Relaxed structures from a DFT study of Mn on Co's site at the basal ⟨a⟩ edge dislocation in Co (P63/mmc)

They can include metastable forms and reference structures, such as a clean host or a free molecule. Learned potentials proposed many of the starting structures, and made any amorphous part.

The defect in the dipole's cell (Co743Mn, net moment 1236.1 μB), relaxed in RPBE with the first 502 atoms held:
744
Lattice="39.1538 0 0 0.0682 24.4975 2.1788 0 0 8.7151" pbc="T T T"
Co 9.427 5.296 0.511
Co 12.111 5.293 0.528
Co 6.728 5.303 0.561
Co 14.832 5.261 0.603
Co 19.924 0.987 0.742
Co 17.309 1.12 0.718
Co 14.694 1.227 0.691
Co 6.795 1.272 0.68
Co 9.428 1.291 0.673
Co 12.07 1.279 0.676
Co 25.227 4.828 0.71
Co 22.678 4.904 0.705
Co 20.113 5.01 0.694
Co 17.511 5.135 0.667
Co 25.126 0.775 0.777
Co 22.529 0.862 0.76
Co 5.88 9.446 0.857
Co 10.704 9.447 0.927
Co 8.297 9.457 0.914
Co 13.114 9.45 0.887
Co 8.098 3.301 1.234
Co 10.758 3.294 1.22
Co 16.056 3.208 1.316
Co 13.414 3.287 1.257
Co 24.245 15.09 1.342
Co 23.881 2.838 1.432
Co 21.295 2.939 1.408
Co 18.688 3.068 1.37
Co 24.046 6.899 1.417
Co 21.556 6.989 1.432
Co 24.162 10.996 1.392
Co 21.711 11.099 1.433
Co 21.816 15.221 1.413
Co 19.091 7.109 1.463
Co 16.668 7.256 1.538
Co 19.27 11.233 1.478
Co 16.831 11.371 1.524
Co 19.377 15.364 1.459
Co 2.073 15.455 1.482
Co 4.541 15.55 1.504
Co 16.923 15.485 1.489
Co 7.018 15.61 1.521
Co 9.498 15.634 1.53
Co 11.977 15.621 1.527
Co 14.454 15.571 1.511
Co 7.053 11.51 1.598
Co 9.497 11.519 1.625
Co 11.937 11.513 1.614
Co 14.385 11.471 1.573
Co 7.105 7.394 1.748
Co 14.284 7.38 1.679
Co 9.499 7.357 1.81
Co 11.901 7.366 1.789
Co 29.078 17.145 2.542
Co 26.68 17.123 2.584
Co 31.478 17.118 2.581
Co 8.084 5.301 2.708
Co 10.768 5.293 2.689
Co 13.466 5.29 2.739
Co 26.629 12.991 2.748
Co 24.3 17.139 2.715
Co 33.857 17.119 2.71
Co 16.184 5.202 2.819
Co 24.104 8.946 2.848
Co 24.179 13.047 2.793
Co 21.736 13.16 2.842
Co 21.909 17.282 2.842
Co 36.248 17.255 2.838
Co 23.828 0.813 2.948
Co 21.228 0.921 2.93
Co 18.617 1.054 2.909
Co 5.487 1.244 2.867
Co 16.001 1.18 2.883
Co 8.109 1.286 2.854
Co 10.75 1.288 2.852
Co 13.384 1.26 2.861
Co 23.953 4.862 2.887
Co 21.398 4.954 2.88
Co 18.818 5.07 2.862
Co 21.639 9.041 2.872
Co 19.189 9.169 2.905
Co 19.297 13.301 2.887
Co 16.854 13.429 2.932
Co 19.474 17.422 2.902
Co 38.682 17.392 2.898
Co 2 17.507 2.923
Co 17 17.535 2.927
Co 4.494 17.596 2.936
Co 14.507 17.618 2.94
Co 6.996 17.656 2.944
Co 9.501 17.681 2.947
Co 12.005 17.668 2.946
Co 1.774 21.559 2.94
Co 17.234 21.588 2.938
Co 4.356 21.657 2.92
Co 6.929 21.723 2.91
Co 12.077 21.736 2.91
Co 14.652 21.68 2.919
Co 9.502 21.751 2.907
Co 26.424 0.747 2.964
Co 16.754 9.315 2.956
Co 14.325 9.43 3.032
Co 4.591 13.5 2.958
Co 14.402 13.522 2.971
Co 7.047 13.562 2.987
Co 9.499 13.581 2.998
Co 11.949 13.57 2.994
Co 22.46 21.324 3.022
Co 35.703 21.3 3.024
Co 38.328 21.434 2.974
Co 19.834 21.465 2.972
Co 9.501 9.449 3.107
Co 7.091 9.462 3.068
Co 11.908 9.45 3.091
Co 25.101 21.222 3.082
Co 27.752 21.205 3.129
Co 30.413 21.201 3.13
Co 33.064 21.208 3.083
Co 6.774 3.299 3.437
Co 9.428 3.297 3.399
Co 12.088 3.293 3.412
Co 27.871 15.05 3.433
Co 17.375 3.14 3.523
Co 14.736 3.26 3.465
Co 25.459 15.054 3.483
Co 25.169 2.801 3.617
Co 22.59 2.884 3.6
Co 19.995 3.001 3.57
Co 22.799 6.94 3.602
Co 20.319 7.046 3.622
Co 22.936 11.042 3.591
Co 25.389 10.961 3.555
Co 20.49 11.164 3.634
Co 23.031 15.149 3.56
Co 20.598 15.294 3.617
Co 3.142 19.59 3.646
Co 15.861 19.616 3.647
Co 5.689 19.667 3.643
Co 8.231 19.712 3.642
Co 10.772 19.718 3.642
Co 13.314 19.685 3.644
Co 21.213 23.411 3.63
Co 18.601 23.545 3.607
Co 3.012 23.633 3.595
Co 5.606 23.722 3.579
Co 13.402 23.739 3.573
Co 15.998 23.662 3.589
Co 8.2 23.768 3.565
Co 10.802 23.773 3.561
Co 17.873 7.18 3.671
Co 18.051 11.304 3.68
Co 15.61 11.429 3.727
Co 18.152 15.428 3.654
Co 3.305 15.506 3.672
Co 15.69 15.533 3.68
Co 5.779 15.585 3.692
Co 8.258 15.627 3.706
Co 10.738 15.632 3.709
Co 13.216 15.601 3.699
Co 34.491 19.244 3.732
Co 23.664 19.266 3.73
Co 21.01 19.397 3.677
Co 37.147 19.369 3.677
Co 0.583 19.487 3.654
Co 18.421 19.517 3.656
Co 26.449 23.228 3.676
Co 29.087 23.209 3.681
Co 23.829 23.294 3.657
Co 15.473 7.331 3.782
Co 5.828 11.487 3.755
Co 8.277 11.519 3.794
Co 10.717 11.517 3.803
Co 13.16 11.499 3.775
Co 26.388 19.205 3.81
Co 29.078 19.205 3.846
Co 31.767 19.197 3.812
Co 13.095 7.382 3.925
Co 8.299 7.373 3.97
Co 10.701 7.354 3.988
Co 27.876 17.14 4.731
Co 30.28 17.137 4.73
Co 25.489 17.111 4.819
Co 32.668 17.101 4.815
Co 6.728 5.302 4.919
Co 9.427 5.296 4.868
Co 12.111 5.294 4.886
Co 25.404 13.011 4.948
Co 14.694 1.227 5.049
Co 6.795 1.272 5.037
Co 9.428 1.291 5.031
Co 12.07 1.279 5.034
Co 17.511 5.135 5.024
Co 14.831 5.261 4.96
Co 25.342 8.911 5.017
Co 22.87 8.989 5.038
Co 22.956 13.097 4.997
Co 20.517 13.23 5.044
Co 23.109 17.205 4.966
Co 35.048 17.182 4.961
Co 25.126 0.775 5.135
Co 22.529 0.862 5.118
Co 19.924 0.987 5.099
Co 17.309 1.12 5.075
Co 25.227 4.828 5.067
Co 22.678 4.904 5.063
Co 20.113 5.01 5.052
Co 20.412 9.102 5.065
Co 17.97 9.241 5.106
Co 18.077 13.368 5.088
Co 15.628 13.481 5.131
Co 37.459 17.326 5.054
Co 20.697 17.355 5.057
Co 0.76 17.452 5.092
Co 18.241 17.482 5.096
Co 3.245 17.555 5.109
Co 5.744 17.63 5.119
Co 13.257 17.647 5.123
Co 15.755 17.58 5.113
Co 8.248 17.673 5.125
Co 10.753 17.679 5.126
Co 0.477 21.499 5.134
Co 18.531 21.53 5.132
Co 3.067 21.612 5.108
Co 15.941 21.639 5.106
Co 5.642 21.695 5.093
Co 8.215 21.742 5.087
Co 10.789 21.749 5.087
Co 13.364 21.713 5.092
Co 5.88 9.446 5.214
Co 15.539 9.382 5.171
Co 13.114 9.45 5.245
Co 5.819 13.536 5.153
Co 8.274 13.576 5.174
Co 10.724 13.579 5.176
Co 13.175 13.552 5.164
Co 34.384 21.243 5.232
Co 23.78 21.263 5.231
Co 21.144 21.395 5.174
Co 37.018 21.367 5.176
Co 10.704 9.447 5.285
Co 8.297 9.457 5.272
Co 26.425 21.207 5.288
Co 29.083 21.204 5.315
Co 31.741 21.198 5.289
Co 8.099 3.301 5.591
Co 10.759 3.294 5.577
Co 13.414 3.287 5.615
Co 26.667 15.046 5.632
Co 29.075 15.052 5.604
Co 18.688 3.068 5.727
Co 16.056 3.208 5.674
Co 24.162 10.996 5.749
Co 24.245 15.089 5.7
Co 6.902 23.75 5.75
Co 9.5 23.775 5.739
Co 12.103 23.761 5.744
Co 23.881 2.838 5.789
Co 21.295 2.939 5.766
Co 24.046 6.899 5.774
Co 21.556 6.989 5.789
Co 19.091 7.109 5.82
Co 21.711 11.099 5.791
Co 19.27 11.233 5.835
Co 21.816 15.221 5.771
Co 19.377 15.364 5.816
Co 2.073 15.455 5.839
Co 16.923 15.485 5.847
Co 38.447 19.429 5.842
Co 1.865 19.542 5.828
Co 19.71 19.459 5.843
Co 4.416 19.633 5.823
Co 17.138 19.57 5.829
Co 6.96 19.694 5.821
Co 9.501 19.72 5.82
Co 12.043 19.706 5.822
Co 14.587 19.655 5.824
Co 22.522 23.348 5.822
Co 25.137 23.254 5.847
Co 19.906 23.478 5.797
Co 17.298 23.608 5.777
Co 4.309 23.683 5.766
Co 14.7 23.706 5.76
Co 16.668 7.256 5.895
Co 16.831 11.371 5.882
Co 14.385 11.471 5.93
Co 4.541 15.55 5.861
Co 7.018 15.61 5.879
Co 9.498 15.634 5.888
Co 11.977 15.621 5.884
Co 14.454 15.571 5.869
Co 22.325 19.331 5.877
Co 35.831 19.305 5.878
Co 27.766 23.214 5.859
Co 14.284 7.38 6.036
Co 7.053 11.51 5.956
Co 9.497 11.519 5.982
Co 11.937 11.513 5.972
Co 25.026 19.218 5.951
Co 27.737 19.205 6.015
Co 30.42 19.202 6.016
Co 33.129 19.204 5.953
Co 7.105 7.393 6.106
Co 11.901 7.366 6.147
Co 9.498 7.357 6.167
Co 26.68 17.123 6.941
Co 29.078 17.146 6.9
Co 31.477 17.117 6.939
Co 10.768 5.293 7.047
Co 8.084 5.301 7.065
Co 13.467 5.29 7.097
Co 26.629 12.991 7.106
Co 24.3 17.137 7.073
Co 33.857 17.12 7.067
Co 5.487 1.244 7.225
Co 16.001 1.18 7.24
Co 8.109 1.286 7.211
Co 10.75 1.288 7.21
Co 13.385 1.26 7.218
Co 23.953 4.862 7.244
Co 21.398 4.954 7.237
Co 18.818 5.07 7.22
Co 16.184 5.202 7.176
Co 24.104 8.946 7.205
Co 21.639 9.041 7.229
Co 24.179 13.047 7.151
Co 21.736 13.16 7.199
Co 19.297 13.3 7.245
Co 21.909 17.282 7.2
Co 36.248 17.255 7.195
Co 26.424 0.747 7.322
Co 23.828 0.813 7.305
Co 21.228 0.921 7.288
Co 18.617 1.054 7.266
Co 19.189 9.169 7.262
Co 16.754 9.314 7.314
Co 16.854 13.429 7.289
Co 4.591 13.5 7.315
Co 14.402 13.522 7.328
Co 7.047 13.562 7.345
Co 19.474 17.422 7.259
Co 38.682 17.392 7.256
Co 2 17.507 7.28
Co 17.001 17.535 7.285
Co 4.494 17.596 7.293
Co 14.507 17.618 7.297
Co 6.996 17.656 7.302
Co 9.501 17.681 7.305
Co 12.005 17.668 7.304
Co 38.328 21.434 7.332
Co 19.834 21.465 7.33
Co 1.774 21.558 7.298
Co 17.234 21.588 7.296
Co 4.356 21.658 7.278
Co 6.929 21.723 7.268
Co 12.077 21.736 7.267
Co 14.652 21.68 7.276
Co 9.502 21.751 7.265
Co 14.325 9.43 7.389
Co 7.091 9.461 7.426
Co 11.908 9.45 7.449
Co 9.499 13.581 7.356
Co 11.949 13.57 7.351
Co 25.101 21.222 7.439
Co 33.064 21.208 7.441
Co 22.461 21.324 7.38
Co 35.703 21.3 7.382
Co 9.501 9.449 7.464
Co 27.753 21.205 7.486
Co 30.413 21.201 7.487
Co 6.773 3.299 7.794
Co 9.428 3.296 7.756
Co 12.088 3.293 7.769
Co 14.736 3.26 7.823
Co 25.459 15.055 7.841
Co 27.871 15.051 7.79
Co 19.995 3.001 7.927
Co 17.375 3.14 7.881
Co 22.936 11.042 7.948
Co 25.389 10.961 7.912
Co 23.031 15.149 7.917
Co 5.605 23.722 7.937
Co 13.402 23.739 7.93
Co 15.998 23.662 7.947
Co 8.2 23.768 7.922
Co 10.802 23.773 7.919
Co 25.169 2.801 7.975
Co 22.59 2.884 7.958
Co 22.799 6.94 7.959
Co 20.319 7.046 7.98
Co 17.873 7.18 8.028
Co 20.49 11.164 7.992
Co 18.051 11.304 8.037
Co 20.598 15.294 7.975
Co 18.152 15.428 8.011
Co 3.305 15.506 8.03
Co 15.69 15.532 8.037
Co 5.779 15.585 8.049
Co 21.01 19.397 8.035
Co 37.147 19.368 8.035
Co 0.583 19.487 8.012
Co 18.421 19.517 8.013
Co 3.142 19.59 8.003
Co 15.861 19.616 8.005
Co 5.689 19.667 8
Co 8.231 19.712 7.999
Co 10.772 19.718 8
Co 13.314 19.685 8.001
Co 26.449 23.228 8.033
Co 29.087 23.209 8.039
Co 23.829 23.294 8.014
Co 21.214 23.411 7.987
Co 18.601 23.545 7.965
Co 3.012 23.633 7.953
Co 15.473 7.33 8.139
Co 15.61 11.429 8.085
Co 5.828 11.487 8.112
Co 13.16 11.5 8.132
Co 8.258 15.627 8.063
Co 10.738 15.632 8.067
Co 13.216 15.601 8.056
Co 34.491 19.245 8.09
Co 23.664 19.265 8.088
Co 8.276 11.519 8.152
Co 10.717 11.517 8.16
Co 26.389 19.205 8.168
Co 29.079 19.205 8.204
Co 31.768 19.196 8.169
Co 8.298 7.372 8.327
Co 10.701 7.354 8.346
Co 13.095 7.382 8.282
Co 27.876 17.14 9.089
Co 30.281 17.137 9.088
Co 25.489 17.112 9.176
Co 32.668 17.101 9.172
Co 25.404 13.012 9.306
Co 23.109 17.205 9.323
Co 35.048 17.182 9.318
Co 25.342 8.911 9.374
Co 22.87 8.989 9.395
Co 20.412 9.102 9.423
Co 22.956 13.097 9.354
Co 20.517 13.23 9.401
Co 18.077 13.368 9.446
Co 37.459 17.326 9.411
Co 20.697 17.355 9.415
Co 0.76 17.452 9.449
Co 5.642 21.695 9.45
Co 8.215 21.742 9.444
Co 10.789 21.749 9.444
Co 13.364 21.713 9.449
Co 17.97 9.241 9.464
Co 15.539 9.382 9.529
Co 5.819 13.536 9.511
Co 15.628 13.481 9.489
Co 8.274 13.576 9.531
Co 10.724 13.579 9.534
Co 13.175 13.551 9.521
Co 18.241 17.482 9.453
Co 3.245 17.555 9.466
Co 5.744 17.63 9.477
Co 13.257 17.647 9.48
Co 15.755 17.58 9.471
Co 8.248 17.673 9.482
Co 10.753 17.679 9.484
Co 21.144 21.395 9.532
Co 37.018 21.367 9.533
Co 0.477 21.499 9.492
Co 18.531 21.53 9.49
Co 3.066 21.612 9.465
Co 15.941 21.639 9.463
Co 26.425 21.207 9.645
Co 31.741 21.198 9.647
Co 34.384 21.243 9.589
Co 23.78 21.263 9.588
Co 29.083 21.204 9.672
Co 26.667 15.047 9.99
Co 29.075 15.052 9.961
Co 17.298 23.608 10.134
Co 4.309 23.683 10.124
Co 6.902 23.75 10.108
Co 14.7 23.706 10.117
Co 9.5 23.776 10.097
Co 12.103 23.761 10.102
Co 22.325 19.33 10.234
Co 35.831 19.305 10.236
Co 38.447 19.429 10.2
Co 1.865 19.542 10.185
Co 19.71 19.459 10.2
Co 4.416 19.632 10.18
Co 17.138 19.57 10.187
Co 6.96 19.694 10.178
Co 9.501 19.72 10.178
Co 12.043 19.706 10.179
Co 14.587 19.655 10.181
Co 27.766 23.214 10.216
Co 22.522 23.348 10.18
Co 25.137 23.254 10.204
Co 19.906 23.478 10.154
Co 25.026 19.219 10.308
Co 33.129 19.204 10.31
Co 27.738 19.205 10.373
Co 30.42 19.201 10.373
Co 4.012 5.226 0.642
Co 38.116 0.951 0.748
Co 1.569 1.085 0.726
Co 4.181 1.201 0.7
Co 27.77 4.785 0.712
Co 30.313 4.78 0.712
Co 32.862 4.826 0.71
Co 35.4 4.845 0.728
Co 37.944 4.99 0.704
Co 1.378 5.099 0.686
Co 27.724 0.73 0.791
Co 30.326 0.726 0.793
Co 32.922 0.756 0.782
Co 35.516 0.836 0.767
Co 2.817 3.166 1.346
Co 5.453 3.277 1.288
Co 29.03 2.748 1.447
Co 26.456 2.773 1.443
Co 31.605 2.767 1.446
Co 34.174 2.813 1.443
Co 36.76 2.904 1.427
Co 0.197 3.033 1.391
Co 26.546 6.84 1.409
Co 29.048 6.818 1.406
Co 31.549 6.833 1.411
Co 34.048 6.885 1.444
Co 39.039 7.077 1.45
Co 26.615 10.937 1.364
Co 29.065 10.919 1.356
Co 31.517 10.927 1.362
Co 33.968 10.991 1.392
Co 36.429 11.083 1.43
Co 36.336 15.197 1.408
Co 36.563 6.968 1.454
Co 2.327 7.208 1.496
Co 38.873 11.198 1.465
Co 2.16 11.333 1.507
Co 38.775 15.334 1.453
Co 4.726 7.352 1.606
Co 4.603 11.448 1.552
Co 29.07 12.981 2.728
Co 31.511 12.984 2.745
Co 2.686 5.163 2.847
Co 5.365 5.28 2.781
Co 26.58 8.887 2.83
Co 29.059 8.865 2.822
Co 31.54 8.882 2.827
Co 33.963 13.035 2.793
Co 36.408 13.139 2.84
Co 36.814 0.891 2.939
Co 0.265 1.019 2.915
Co 2.876 1.147 2.892
Co 26.498 4.802 2.889
Co 29.04 4.779 2.89
Co 31.583 4.794 2.89
Co 34.125 4.843 2.901
Co 36.672 4.928 2.898
Co 0.083 5.039 2.875
Co 34.019 8.937 2.853
Co 36.488 9.024 2.875
Co 38.944 9.136 2.893
Co 2.234 9.27 2.933
Co 38.849 13.268 2.879
Co 2.139 13.396 2.918
Co 29.025 0.723 2.973
Co 31.625 0.738 2.965
Co 34.22 0.792 2.955
Co 4.665 9.403 2.997
Co 30.277 15.047 3.431
Co 1.505 3.098 3.549
Co 4.134 3.23 3.496
Co 27.841 10.923 3.536
Co 30.29 10.921 3.535
Co 32.69 15.045 3.48
Co 27.743 2.755 3.625
Co 30.317 2.75 3.626
Co 32.889 2.785 3.623
Co 35.465 2.862 3.613
Co 38.053 2.966 3.588
Co 27.796 6.824 3.585
Co 30.3 6.821 3.586
Co 25.295 6.865 3.59
Co 32.806 6.856 3.594
Co 35.308 6.923 3.607
Co 37.799 7.02 3.617
Co 1.11 7.14 3.646
Co 32.742 10.954 3.553
Co 35.2 11.025 3.587
Co 37.652 11.139 3.626
Co 35.12 15.129 3.554
Co 37.554 15.267 3.611
Co 0.845 15.396 3.647
Co 36.956 23.381 3.636
Co 0.412 23.509 3.614
Co 3.533 7.281 3.72
Co 0.94 11.267 3.664
Co 3.38 11.396 3.708
Co 31.724 23.217 3.678
Co 34.343 23.273 3.662
Co 5.917 7.396 3.861
Co 27.85 12.983 4.912
Co 30.289 12.98 4.91
Co 32.734 13.005 4.945
Co 1.382 5.099 5.042
Co 4.013 5.226 4.999
Co 27.819 8.871 5.003
Co 30.296 8.87 5.002
Co 32.774 8.905 5.015
Co 35.254 8.967 5.046
Co 35.186 13.083 4.994
Co 37.63 13.205 5.038
Co 27.723 0.73 5.149
Co 30.324 0.725 5.149
Co 32.92 0.756 5.138
Co 35.516 0.835 5.125
Co 38.119 0.952 5.105
Co 1.571 1.084 5.082
Co 4.182 1.201 5.058
Co 27.768 4.785 5.069
Co 30.308 4.779 5.069
Co 32.846 4.814 5.071
Co 35.396 4.893 5.087
Co 37.959 4.982 5.063
Co 37.722 9.078 5.058
Co 1.016 9.203 5.089
Co 3.451 9.34 5.14
Co 0.917 13.334 5.077
Co 3.364 13.453 5.117
Co 5.453 3.277 5.645
Co 31.481 15.041 5.63
Co 2.817 3.166 5.703
Co 26.615 10.937 5.722
Co 29.064 10.92 5.713
Co 31.515 10.934 5.721
Co 33.97 10.991 5.743
Co 33.904 15.074 5.695
Co 29.03 2.747 5.805
Co 26.456 2.773 5.801
Co 31.603 2.761 5.805
Co 34.175 2.812 5.792
Co 36.759 2.905 5.776
Co 0.199 3.03 5.75
Co 26.545 6.84 5.766
Co 29.047 6.818 5.763
Co 31.545 6.834 5.764
Co 34.041 6.887 5.756
Co 36.57 6.97 5.769
Co 39.041 7.077 5.806
Co 36.427 11.085 5.782
Co 38.874 11.202 5.824
Co 36.335 15.196 5.765
Co 38.774 15.333 5.81
Co 33.035 23.238 5.85
Co 35.649 23.321 5.827
Co 38.262 23.444 5.802
Co 1.713 23.574 5.783
Co 2.328 7.209 5.853
Co 2.16 11.334 5.865
Co 4.603 11.448 5.91
Co 30.408 23.209 5.859
Co 4.727 7.352 5.964
Co 5.365 5.28 7.139
Co 29.069 12.982 7.086
Co 31.51 12.987 7.102
Co 33.961 13.037 7.148
Co 2.876 1.146 7.249
Co 26.498 4.802 7.247
Co 29.039 4.778 7.249
Co 31.576 4.79 7.247
Co 34.111 4.802 7.246
Co 36.689 4.893 7.244
Co 0.09 5.037 7.232
Co 2.686 5.162 7.205
Co 26.58 8.887 7.188
Co 29.058 8.865 7.18
Co 31.536 8.883 7.185
Co 34.008 8.978 7.197
Co 36.496 9.063 7.22
Co 36.409 13.14 7.195
Co 38.85 13.27 7.236
Co 29.024 0.722 7.33
Co 31.623 0.734 7.323
Co 34.217 0.79 7.309
Co 36.817 0.889 7.293
Co 0.268 1.016 7.272
Co 38.948 9.137 7.251
Co 2.235 9.27 7.291
Co 2.139 13.397 7.276
Co 4.666 9.403 7.355
Co 30.277 15.048 7.789
Co 32.69 15.044 7.838
Co 38.057 2.962 7.947
Co 1.506 3.096 7.908
Co 4.134 3.23 7.854
Co 27.795 6.824 7.943
Co 30.3 6.821 7.943
Co 25.294 6.865 7.948
Co 32.779 6.855 7.945
Co 27.84 10.924 7.894
Co 30.288 10.922 7.893
Co 32.738 10.96 7.911
Co 35.198 11.035 7.945
Co 35.119 15.131 7.912
Co 30.316 2.749 7.984
Co 27.743 2.755 7.982
Co 32.886 2.78 7.983
Co 35.467 2.857 7.967
Mn 35.301 6.921 7.961
Co 37.818 7.019 7.971
Co 1.11 7.14 8.003
Co 37.654 11.143 7.984
Co 0.941 11.267 8.022
Co 37.554 15.266 7.969
Co 0.845 15.397 8.005
Co 31.724 23.217 8.035
Co 34.342 23.273 8.019
Co 36.956 23.381 7.993
Co 0.412 23.509 7.971
Co 3.533 7.281 8.078
Co 3.381 11.396 8.066
Co 5.916 7.396 8.218
Co 27.85 12.983 9.27
Co 30.29 12.979 9.269
Co 32.736 13.005 9.303
Co 27.82 8.871 9.361
Co 30.301 8.87 9.36
Co 32.789 8.892 9.368
Co 35.255 9.018 9.407
Co 37.712 9.065 9.413
Co 1.013 9.202 9.448
Co 35.187 13.083 9.353
Co 37.629 13.206 9.396
Co 0.916 13.333 9.435
Co 3.45 9.34 9.498
Co 3.364 13.453 9.475
Co 31.481 15.041 9.987
Co 33.904 15.074 10.053
Co 1.714 23.573 10.141
Co 30.407 23.208 10.218
Co 33.035 23.238 10.208
Co 35.649 23.32 10.185
Co 38.262 23.445 10.161
